Relaxed point defects in ZnCdSn2O6 (R3)

Each is one defect in a periodic cell, named by the atoms that it adds and removes. Nearby atoms may have rearranged, and its site needn't be the most stable one. Unless it was free, the lattice is the bulk crystal's, which may come from another functional.

Sn in place of one Zn atom (Cd6O36Sn13Zn5, charge +2), loosely relaxed in r2SCAN:
60
Lattice="-2.7001 7.7945 -4.6953 -5.4002 6.2356 4.6953 5.4002 6.2356 4.6953" pbc="T T T"
Sn -2.726 10.944 -2.308
O -1.79 6.13 -1.26
O -1.705 9.418 -1.266
O -4.487 10.733 -1.267
O 0.898 10.763 -1.292
Zn -0.009 12.482 -0.655
Zn 0.004 3.132 -0.636
Zn -5.404 12.464 -0.632
Sn -2.702 7.801 -0.52
Sn 0.07 9.376 0.005
Sn -2.683 14.026 0.01
Sn 2.693 14.026 0.012
O -0.594 1.664 1.037
O 1.537 3.33 1.009
O -0.97 4.385 1.003
O -3.27 6.381 0.966
O 2.12 6.358 1.011
O -1.191 8.014 0.966
O -3.648 8.993 0.969
O 1.763 9.023 1.023
O -5.998 11.045 1.039
O -0.597 10.995 1.002
O -3.844 12.679 0.994
O 1.561 12.688 1.05
O -6.368 13.721 1.036
O -0.947 13.686 1.016
Cd 0.022 6.246 1.543
Cd -2.7 10.917 1.533
Cd 2.696 10.91 1.513
Cd -5.386 15.604 1.488
Cd -0.011 15.574 1.496
Sn 2.711 7.791 2.421
Sn -0.016 12.429 2.389
Sn -5.357 12.49 2.394
Sn -2.706 17.146 2.417
Sn -2.702 7.793 2.527
O 0.75 4.733 3.414
O -1.663 6.311 3.409
O 3.731 6.329 3.43
O -4.505 7.641 3.416
O 0.908 7.634 3.404
O -1.94 9.437 3.409
O 3.47 9.434 3.404
O -4.362 11.01 3.403
O 1.045 11.011 3.427
O -1.773 12.307 3.417
O -4.65 14.108 3.425
O 0.794 14.078 3.434
O -1.674 15.666 3.411
Zn 0.002 9.348 4.082
Zn -2.691 14.006 4.064
Sn 2.689 10.845 4.707
Sn -2.7 10.922 4.713
Sn -0.063 15.631 4.711
O -0.578 7.9 5.706
O 1.547 9.557 5.729
O -0.956 10.578 5.704
O -1.128 14.245 5.717
Cd -0.015 12.457 6.236
O 0.761 10.988 8.107

Zn in place of one Sn atom (Cd13O78Sn25Zn14, charge -2), loosely relaxed in r2SCAN:
130
Lattice="-2.7001 10.9123 4.6953 10.8003 -3.1178 4.6953 8.1003 7.7945 -4.6953" pbc="T T T"
O 6.949 6.448 -3.686
O 9.845 7.465 -3.687
O 7.515 9.465 -3.686
Sn 5.416 6.238 -2.265
Sn 10.793 6.243 -2.265
Sn 8.1 10.897 -2.264
O 6.442 4.74 -1.304
O 11.837 4.772 -1.273
O 3.619 6.071 -1.274
O 9.025 6.073 -1.28
O 6.153 7.854 -1.28
O 11.576 7.881 -1.303
O 9.131 9.449 -1.28
O 6.289 10.758 -1.304
O 8.852 12.537 -1.274
O 3.47 3.179 -1.24
O 14.416 6.089 -1.242
O 6.422 14.111 -1.239
Zn 5.417 3.121 -0.627
Zn 13.491 7.804 -0.626
Zn 5.399 12.453 -0.625
Zn 8.103 7.79 -0.388
Sn 0.003 -0.001 0.001
Sn 2.73 4.683 0.033
Sn 8.11 4.673 0.008
Sn 13.483 4.695 0.032
Sn 5.399 9.345 0.008
Sn 10.799 9.359 0.01
Sn 8.095 14 0.033
O 4.81 1.679 1.016
O 10.229 1.655 1.049
O 1.561 3.343 1.032
O 6.959 3.307 1.01
O 12.362 3.332 1.039
O 9.866 4.329 1.013
O 4.484 4.414 1.036
O 15.228 4.353 1.031
O 2.109 6.335 1.038
O 7.581 6.295 1.017
O 12.84 6.35 1.036
O 4.22 7.998 1.014
O 15.043 7.998 1.016
O 9.661 8.088 1.021
O 1.722 9.02 1.047
O 7.07 8.993 1.016
O 12.559 9.045 1.01
O 4.791 11.024 1.012
O 10.22 11.052 1.014
O 6.985 12.616 1.037
O 12.355 12.706 1.046
O 4.454 13.701 1.015
O 9.837 13.713 1.038
O 7.519 15.683 1.032
Cd 8.117 1.547 1.522
Cd 2.696 1.556 1.531
Cd 13.515 1.568 1.541
Cd 0.005 6.218 1.541
Cd 16.206 6.229 1.531
Cd 2.686 10.902 1.52
Cd 13.503 10.93 1.52
Cd 5.405 15.592 1.531
Cd 10.791 15.593 1.539
Cd 5.522 6.325 1.585
Cd 10.667 6.29 1.587
Cd 8.121 10.763 1.59
Sn 5.409 3.135 2.413
Sn 10.813 3.124 2.436
Sn 2.702 7.781 2.436
Sn 13.484 7.79 2.414
Sn 5.415 12.454 2.414
Sn 10.792 12.475 2.436
Zn 8.106 7.794 2.553
O 8.856 0.064 3.438
O 6.433 1.654 3.421
O 11.842 1.656 3.449
O 3.623 2.965 3.424
O 9.021 2.959 3.436
O 14.523 6.329 3.424
O 0.916 7.623 3.449
O 3.455 9.414 3.434
O 14.254 9.416 3.422
O 1.032 11.004 3.438
O 11.83 11.006 3.434
O 3.622 12.309 3.422
O 14.419 12.311 3.437
O 6.161 14.084 3.424
O 11.548 14.101 3.447
O 6.159 4.713 3.467
O 11.585 4.721 3.454
O 3.699 6.314 3.455
O 9.176 6.296 3.472
O 6.269 7.613 3.468
O 11.74 7.65 3.467
O 8.862 9.473 3.472
O 6.408 11.013 3.467
O 9.023 12.347 3.455
Zn 8.117 4.719 4.049
Zn 5.43 9.317 4.046
Zn 10.757 9.342 4.045
Zn 10.813 0.004 4.076
Zn 2.697 4.67 4.085
Zn 13.51 4.674 4.086
Zn 0.001 9.34 4.076
Zn 8.101 14.037 4.086
Zn 13.493 14.035 4.076
Sn 8.098 1.56 4.707
Sn 5.4 6.25 4.712
Sn 10.79 6.223 4.716
Sn 2.707 10.913 4.706
Sn 8.117 10.908 4.718
Sn 13.502 10.905 4.706
O 9.839 1.225 5.721
O 7.52 3.212 5.738
O 7.134 5.896 5.745
O 10.228 7.9 5.75
O 1.548 9.572 5.722
O 12.361 9.578 5.737
O 4.43 10.586 5.734
O 12.922 12.58 5.72
O 9.669 4.876 5.774
O 4.797 7.896 5.77
O 6.952 9.581 5.754
O 9.846 10.608 5.774
Cd 8.102 7.79 6.132
Sn 8.106 4.67 7.128
Sn 5.398 9.351 7.127
Sn 10.805 9.358 7.128
O 8.859 6.297 8.128
O 6.428 7.884 8.128
O 9.021 9.198 8.13
